Relaxed structures from a DFT study of Sc on Si's site next to interstitial C in SiC (P63mc); 4H polytype

They can include metastable forms, forms that only their symmetry keeps from distorting, and reference structures, such as a clean host or a free molecule. Many lattices were held, and may come from another functional. Learned potentials proposed many of the starting structures, and made any amorphous part.

A supercell with the defect (49 C, 1 Sc and 47 Si atoms, charge -2, net moment 1 μB), relaxed in HSE06:
97
Lattice="9.2337 5.3311 0 -9.2337 5.3311 0 0 5.3311 10.0772" pbc="T T T"
Si 4.606 2.671 -0.001
Si -8.981 5.265 0.043
Si 5.906 5.264 0.04
Si 1.548 8.001 0
C 1.54 2.66 1.882
C -6.139 5.323 1.895
C -3.075 5.335 1.886
C -0.005 5.335 1.887
C 3.059 5.323 1.895
C 6.125 5.317 1.912
C -4.622 7.994 1.897
C -1.54 7.999 1.885
C 1.543 7.993 1.897
C 4.615 7.991 1.882
C 0.032 10.648 1.915
C -1.539 2.658 2.057
Si -0.002 1.781 2.527
Si -4.608 4.432 2.514
Si -1.539 4.43 2.537
Si 1.529 4.432 2.515
Si 4.596 4.43 2.541
Si -6.16 7.101 2.516
Si -3.078 7.108 2.519
Si 0 7.107 2.52
Si 3.082 7.1 2.517
Si 6.159 7.112 2.527
Si -1.538 9.777 2.499
Si 1.561 9.761 2.543
C 1.543 4.434 4.403
C -1.539 4.459 4.424
C -6.157 7.098 4.411
C -3.075 7.111 4.412
C -0.002 7.111 4.413
C 3.08 7.098 4.411
C 6.136 7.104 4.427
C -4.624 9.762 4.425
C -1.538 9.789 4.393
C 1.548 9.762 4.427
C 4.613 9.766 4.402
C 0.021 12.435 4.427
Si -3.085 5.325 5.029
Si 0.005 5.325 5.03
Si 3.075 5.324 5.046
Si -7.69 7.995 5.046
Si -4.621 7.984 5.042
Si -1.539 8.022 5.039
Si 1.543 7.984 5.043
Si 4.612 7.995 5.045
Si 7.695 8 5.025
Si -3.082 10.67 5.035
Si 0.005 10.67 5.036
Si 3.081 10.655 5.046
C 0.009 5.315 6.885
C -4.628 7.981 6.916
C 1.548 7.981 6.917
C 4.607 8.004 6.927
C -1.54 8.064 6.911
C 6.142 10.645 6.882
C -6.152 10.662 6.926
C -3.08 10.684 6.905
C 0.002 10.684 6.905
C 3.072 10.662 6.927
C -1.54 13.332 6.927
C 1.545 13.336 6.928
Si -1.54 6.287 7.508
Si -1.54 11.556 7.548
Si 1.528 6.213 7.576
Si -6.153 8.889 7.567
Si -3.123 8.913 7.555
Si 0.042 8.912 7.556
Si 3.072 8.889 7.568
Si 6.151 8.897 7.551
Si 4.625 11.544 7.575
Si -4.616 11.562 7.559
Si 1.535 11.563 7.559
Si 0 14.229 7.553
C -2.226 6.276 9.237
C -0.843 6.282 9.242
C -3.324 9.067 9.358
C 0.242 9.064 9.358
C -1.539 11.572 9.446
C 1.709 6.216 9.461
C -6.184 8.896 9.46
C 3.103 8.898 9.46
C 6.13 8.857 9.456
C 4.449 11.547 9.463
C -4.601 11.607 9.451
C 1.523 11.606 9.451
C 0.022 14.19 9.458
Si -4.641 8.004 10.049
Si 1.562 8.003 10.048
Sc -1.545 8.114 9.974
Si -6.066 10.66 10.073
Si -3.102 10.716 10.055
Si 0.024 10.714 10.056
Si 2.989 10.66 10.074
Si -1.539 13.348 10.069

A supercell with the defect (49 C, 1 Sc and 47 Si atoms, charge -2, net moment 1 μB), relaxed in PBEsol:
97
Lattice="9.2337 5.3311 0 -9.2337 5.3311 0 0 5.3311 10.0772" pbc="T T T"
Si 4.604 2.672 0.001
Si -8.974 5.26 0.045
Si 5.9 5.26 0.042
Si 1.549 8.001 0.002
C 1.541 2.661 1.882
C -6.139 5.323 1.895
C -3.075 5.336 1.886
C -0.006 5.336 1.887
C 3.058 5.323 1.895
C 6.126 5.318 1.911
C -4.622 7.994 1.897
C -1.54 7.999 1.885
C 1.543 7.993 1.898
C 4.614 7.991 1.882
C 0.031 10.648 1.913
C -1.539 2.659 2.047
Si 0 1.782 2.521
Si -4.607 4.432 2.515
Si -1.539 4.432 2.533
Si 1.528 4.432 2.516
Si 4.595 4.43 2.542
Si -6.159 7.101 2.517
Si -3.077 7.109 2.519
Si 0 7.109 2.52
Si 3.082 7.101 2.517
Si 6.158 7.113 2.523
Si -1.538 9.778 2.498
Si 1.562 9.761 2.543
C 1.543 4.434 4.404
C -1.538 4.459 4.422
C -6.156 7.097 4.411
C -3.074 7.111 4.412
C -0.001 7.112 4.412
C 3.08 7.097 4.411
C 6.137 7.105 4.423
C -4.624 9.762 4.426
C -1.538 9.791 4.391
C 1.549 9.762 4.428
C 4.614 9.766 4.403
C 0.021 12.436 4.424
Si -3.084 5.325 5.028
Si 0.005 5.326 5.029
Si 3.076 5.325 5.047
Si -7.69 7.995 5.047
Si -4.621 7.984 5.042
Si -1.539 8.024 5.036
Si 1.544 7.985 5.044
Si 4.612 7.995 5.046
Si 7.695 8 5.024
Si -3.082 10.67 5.034
Si 0.005 10.67 5.035
Si 3.081 10.655 5.048
C 0.008 5.315 6.889
C -4.628 7.979 6.917
C 1.548 7.979 6.918
C 4.607 8.004 6.928
C -1.541 8.064 6.908
C 6.143 10.645 6.888
C -6.152 10.662 6.928
C -3.079 10.684 6.904
C 0.001 10.683 6.905
C 3.072 10.662 6.928
C -1.54 13.331 6.925
C 1.545 13.336 6.929
Si -1.54 6.288 7.491
Si -1.54 11.555 7.548
Si 1.529 6.214 7.579
Si -6.152 8.888 7.569
Si -3.121 8.912 7.553
Si 0.04 8.91 7.555
Si 3.07 8.888 7.569
Si 6.151 8.894 7.552
Si 4.623 11.544 7.578
Si -4.615 11.562 7.56
Si 1.534 11.562 7.56
Si -0.001 14.226 7.555
C -2.224 6.28 9.237
C -0.842 6.286 9.242
C -3.321 9.069 9.359
C 0.238 9.063 9.359
C -4.599 11.608 9.45
C -1.539 11.575 9.446
C 1.712 6.216 9.461
C -6.181 8.894 9.461
C 3.099 8.896 9.462
C 6.132 8.857 9.454
C 4.447 11.547 9.463
C 1.521 11.605 9.451
C 0.019 14.189 9.457
Sc -1.549 8.121 9.974
Si -4.636 8 10.053
Si 1.556 7.999 10.051
Si -6.061 10.657 10.075
Si -3.098 10.721 10.058
Si 0.019 10.717 10.059
Si 2.985 10.657 10.076
Si -1.539 13.348 10.07

A supercell with the defect (49 C, 1 Sc and 47 Si atoms, charge -2, net moment 1 μB), relaxed in RPBE:
97
Lattice="9.2337 5.3311 0 -9.2337 5.3311 0 0 5.3311 10.0772" pbc="T T T"
Si 4.606 2.673 0.001
Si -8.975 5.263 0.046
Si 5.9 5.262 0.043
Si 1.547 8.002 0.001
C 1.54 2.66 1.882
C -6.139 5.323 1.895
C -3.075 5.335 1.886
C -0.006 5.335 1.887
C 3.058 5.323 1.895
C 6.127 5.318 1.911
C -4.622 7.994 1.897
C -1.54 7.999 1.885
C 1.543 7.993 1.898
C 4.615 7.991 1.882
C 0.03 10.649 1.914
C -1.539 2.658 2.059
Si 0 1.781 2.526
Si -4.607 4.432 2.515
Si -1.539 4.432 2.537
Si 1.528 4.432 2.516
Si 4.595 4.43 2.541
Si -6.159 7.101 2.517
Si -3.077 7.108 2.518
Si 0 7.108 2.519
Si 3.082 7.101 2.517
Si 6.157 7.112 2.527
Si -1.538 9.777 2.499
Si 1.562 9.761 2.543
C 1.543 4.434 4.403
C -1.538 4.46 4.424
C -6.156 7.097 4.41
C -3.075 7.111 4.411
C -0.001 7.111 4.411
C 3.08 7.097 4.41
C 6.136 7.104 4.426
C -4.624 9.762 4.425
C -1.538 9.79 4.391
C 1.549 9.762 4.427
C 4.613 9.765 4.402
C 0.021 12.435 4.426
Si -3.085 5.325 5.027
Si 0.006 5.326 5.028
Si 3.076 5.324 5.047
Si -7.69 7.994 5.047
Si -4.621 7.983 5.041
Si -1.539 8.023 5.035
Si 1.544 7.984 5.043
Si 4.612 7.995 5.047
Si 7.695 8 5.024
Si -3.082 10.67 5.035
Si 0.005 10.669 5.035
Si 3.081 10.655 5.047
C 0.009 5.314 6.886
C -4.628 7.979 6.916
C 1.548 7.979 6.916
C 4.607 8.004 6.928
C -1.54 8.065 6.906
C 6.142 10.644 6.885
C -6.152 10.662 6.927
C -3.079 10.683 6.905
C 0.001 10.682 6.905
C 3.072 10.662 6.928
C -1.54 13.331 6.926
C 1.545 13.336 6.929
Si -1.54 6.288 7.494
Si -1.54 11.555 7.548
Si 1.528 6.213 7.578
Si -6.152 8.888 7.568
Si -3.121 8.911 7.553
Si 0.04 8.909 7.555
Si 3.07 8.888 7.569
Si 6.151 8.895 7.551
Si 4.624 11.544 7.577
Si -4.616 11.561 7.559
Si 1.534 11.562 7.559
Si -0.001 14.226 7.553
C -2.228 6.281 9.234
C -0.839 6.286 9.239
C -3.324 9.068 9.358
C 0.241 9.064 9.358
C -4.6 11.609 9.449
C -1.539 11.573 9.445
C 1.713 6.217 9.461
C -6.182 8.895 9.461
C 3.101 8.897 9.461
C 6.133 8.858 9.454
C 4.446 11.548 9.463
C 1.521 11.607 9.45
C 0.018 14.191 9.457
Sc -1.548 8.124 9.986
Si -4.638 8.001 10.052
Si 1.559 8 10.05
Si -6.061 10.658 10.075
Si -3.099 10.72 10.057
Si 0.02 10.717 10.058
Si 2.985 10.658 10.076
Si -1.539 13.347 10.07

A supercell with the defect (49 C, 1 Sc and 47 Si atoms, charge -2, net moment 1 μB), relaxed in r2SCAN:
97
Lattice="9.2337 5.3311 0 -9.2337 5.3311 0 0 5.3311 10.0772" pbc="T T T"
Si 4.605 2.672 0
Si -8.979 5.268 0.043
Si 5.905 5.267 0.04
Si 1.549 8.002 0
C 1.54 2.661 1.882
C -6.139 5.323 1.894
C -3.074 5.334 1.885
C -0.005 5.334 1.886
C 3.059 5.323 1.894
C 6.125 5.318 1.911
C -4.622 7.993 1.897
C -1.539 7.999 1.886
C 1.544 7.993 1.897
C 4.616 7.992 1.882
C 0.033 10.649 1.914
C -1.538 2.657 2.057
Si -0.001 1.781 2.526
Si -4.607 4.433 2.516
Si -1.538 4.428 2.535
Si 1.529 4.433 2.516
Si 4.597 4.43 2.541
Si -6.159 7.1 2.517
Si -3.077 7.107 2.519
Si 0 7.106 2.52
Si 3.082 7.1 2.517
Si 6.16 7.112 2.526
Si -1.537 9.778 2.499
Si 1.561 9.761 2.542
C 1.543 4.433 4.403
C -1.538 4.458 4.424
C -6.156 7.097 4.411
C -3.074 7.11 4.412
C -0.002 7.11 4.413
C 3.079 7.096 4.41
C 6.137 7.104 4.426
C -4.624 9.761 4.425
C -1.538 9.79 4.393
C 1.548 9.762 4.427
C 4.614 9.765 4.402
C 0.021 12.435 4.427
Si -3.084 5.324 5.031
Si 0.004 5.324 5.032
Si 3.076 5.322 5.045
Si -7.69 7.993 5.045
Si -4.62 7.983 5.041
Si -1.539 8.022 5.041
Si 1.543 7.984 5.043
Si 4.611 7.993 5.045
Si 7.695 8 5.027
Si -3.082 10.67 5.036
Si 0.006 10.67 5.036
Si 3.08 10.653 5.045
C 0.009 5.315 6.886
C -4.628 7.98 6.915
C 1.547 7.98 6.916
C 4.606 8.005 6.926
C -1.541 8.063 6.913
C 6.14 10.644 6.884
C -6.15 10.661 6.925
C -3.081 10.685 6.905
C 0.001 10.684 6.905
C 3.069 10.662 6.926
C -1.541 13.333 6.927
C 1.544 13.336 6.927
Si -1.541 6.288 7.514
Si -1.541 11.557 7.548
Si 1.53 6.212 7.574
Si -6.153 8.888 7.566
Si -3.123 8.914 7.555
Si 0.04 8.912 7.557
Si 3.069 8.888 7.566
Si 6.149 8.897 7.552
Si 4.621 11.542 7.573
Si -4.616 11.564 7.558
Si 1.533 11.564 7.559
Si 0 14.229 7.554
C -2.225 6.276 9.24
C -0.843 6.282 9.246
C -3.322 9.066 9.358
C 0.24 9.063 9.357
C -4.601 11.607 9.45
C -1.539 11.574 9.445
C 1.71 6.218 9.46
C -6.183 8.896 9.459
C 3.102 8.898 9.459
C 6.13 8.859 9.455
C 4.448 11.548 9.461
C 1.523 11.606 9.451
C 0.022 14.192 9.458
Si -4.641 8.005 10.05
Si 1.562 8.005 10.048
Sc -1.545 8.115 9.98
Si -6.066 10.661 10.073
Si -3.1 10.716 10.054
Si 0.022 10.714 10.055
Si 2.99 10.661 10.073
Si -1.539 13.351 10.071
